Relaxed structures: P-4m2 InGaP2(112) [zincblende (110)] on I4mm BaSrTi2O6(100) [perovskite (110)]

1 cell of InGaP2(112) on 1 of BaSrTi2O6(100), with [1-10] along [010]; the film is strained by −1.0% and −1.2% in the plane and +0.8% along its normal. The learned potential PET-MAD placed the film on the substrate, for up to three pairs of terminations. DFT then relaxed up to 6 Å on each side of the interface, with the rest of the substrate held and the rest of the film rigid, and the same atoms of each slab alone.

The interface (7 Ba, 11 Ga, 11 In, 42 O, 22 P, 7 Sr and 14 Ti atoms), relaxed in r2SCAN+rVV10:
114
Lattice="5.5771 0 0 0 7.928 0 0 0 56" pbc="T T F"
O 1.207 2.054 7.359
O 4.337 5.779 7.358
Ba 5.574 7.88 8.281
O 2.77 7.865 8.403
Ti 2.512 1.963 8.519
O 2.804 3.895 8.518
Sr 5.548 3.917 8.53
Ti 3.041 5.895 8.527
O 4.341 1.905 9.734
O 1.213 5.858 9.713
O 1.497 1.866 10.008
O 4.062 5.955 10.014
Ti 5.515 1.982 11.243
O 5.566 3.871 11.24
Ti 0.052 5.98 11.241
Ba 2.774 3.931 11.284
O 0.016 7.843 11.251
Sr 2.796 7.917 11.276
O 1.398 1.908 12.646
O 4.179 1.908 12.646
O 1.391 5.872 12.653
O 4.186 5.872 12.653
Ti 2.788 1.984 14.044
O 2.788 3.88 14.044
Sr 0 3.954 14.044
Ti 2.788 5.948 14.044
O 2.788 7.844 14.044
Ba 0 7.895 14.044
O 1.398 1.908 15.442
O 4.179 1.908 15.442
O 1.391 5.872 15.435
O 4.186 5.872 15.435
Ti 0 1.984 16.833
O 0 3.88 16.833
Ba 2.788 3.931 16.833
Ti 0 5.948 16.833
O 0 7.844 16.833
Sr 2.788 7.918 16.833
O 1.398 1.908 18.223
O 4.179 1.908 18.223
O 1.391 5.872 18.231
O 4.186 5.872 18.231
Ti 2.788 1.984 19.621
O 2.788 3.88 19.621
Sr 0 3.954 19.621
Ti 2.788 5.948 19.621
O 2.788 7.844 19.621
Ba 0 7.895 19.621
O 1.426 1.881 21.005
O 1.397 5.884 20.97
O 4.189 1.901 21.073
O 4.182 5.887 21.073
O 0.074 3.864 22.348
Sr 2.772 7.921 22.338
Ti 5.565 2.006 22.426
Ba 2.825 3.928 22.355
Ti 5.561 5.973 22.432
O 5.554 7.835 22.441
O 1.591 5.948 23.627
O 1.543 1.854 23.714
O 4.453 1.994 23.99
O 4.495 5.756 24.006
Ti 2.759 2.014 25.048
O 2.82 3.878 25.006
Ti 2.746 5.962 25.01
O 2.985 7.827 24.975
Sr 0.174 3.928 25.385
Ba 0.124 7.903 25.431
O 1.539 5.851 26.378
O 1.666 1.897 26.519
P 3.97 3.772 27.936
P 4.046 0.023 28.12
Ga 2.596 1.876 28.249
In 2.632 5.876 28.303
P 1.094 1.826 30.064
In 5.245 3.89 30.096
Ga 5.251 7.866 30.128
P 1.085 5.965 30.26
P 3.896 7.798 32.088
In 2.485 1.943 32.163
P 3.909 4.006 32.247
Ga 2.494 5.897 32.176
P 1.11 5.834 34.103
Ga 5.276 3.942 34.188
In 5.275 7.904 34.19
P 1.109 2.049 34.274
P 3.899 3.878 36.124
Ga 2.487 1.986 36.209
In 2.486 5.948 36.211
P 3.897 0.093 36.295
P 1.11 1.921 38.145
Ga 5.276 0.03 38.229
In 5.275 3.992 38.232
P 1.109 6.065 38.316
P 3.899 7.893 40.166
In 2.486 2.036 40.252
P 3.897 4.108 40.337
Ga 2.487 6.002 40.25
P 1.11 5.937 42.187
In 5.275 0.08 42.273
Ga 5.276 4.046 42.271
P 1.109 2.152 42.357
P 3.943 3.979 44.234
Ga 2.512 2.097 44.262
In 2.501 6.032 44.265
P 3.907 0.185 44.388
P 1.101 2.02 46.193
Ga 5.287 0.123 46.35
In 5.266 4.092 46.429
P 1.121 6.158 46.384
Ga 2.898 6.121 47.893
In 2.857 2.071 47.956
P 4.182 0.029 48.465
P 3.954 4.203 48.635

The strained slab of P-4m2 InGaP2(112) [zincblende (110)] alone (11 Ga, 11 In and 22 P atoms), relaxed in r2SCAN+rVV10:
44
Lattice="5.5771 0 0 0 7.928 0 0 0 34.56" pbc="T T F"
P 3.949 3.771 6.866
P 4.185 0.044 7.034
In 2.869 5.915 7.536
Ga 2.892 1.868 7.635
P 1.107 1.825 9.13
In 5.261 3.9 9.061
Ga 5.274 7.854 9.149
P 1.107 5.966 9.303
P 3.904 7.797 11.117
In 2.504 1.954 11.241
Ga 2.506 5.887 11.239
P 3.945 4.008 11.262
P 1.11 5.829 13.15
Ga 5.276 3.938 13.234
In 5.275 7.9 13.236
P 1.109 2.045 13.32
P 3.899 3.873 15.171
P 3.898 0.088 15.341
Ga 2.488 1.982 15.255
In 2.487 5.944 15.257
P 1.11 1.917 17.192
Ga 5.276 0.026 17.276
In 5.275 3.988 17.278
P 1.109 6.06 17.362
P 3.899 7.889 19.212
In 2.487 2.032 19.299
Ga 2.488 5.998 19.297
P 3.898 4.104 19.383
P 1.11 5.933 21.233
In 5.275 0.076 21.32
Ga 5.276 4.042 21.318
P 1.109 2.148 21.404
Ga 2.512 2.093 23.309
P 3.943 3.975 23.28
In 2.501 6.028 23.311
P 3.908 0.181 23.435
P 1.101 2.016 25.24
Ga 5.287 0.118 25.397
P 1.122 6.153 25.431
In 5.266 4.088 25.476
Ga 2.898 6.117 26.94
In 2.857 2.067 27.003
P 4.182 0.024 27.512
P 3.954 4.198 27.681
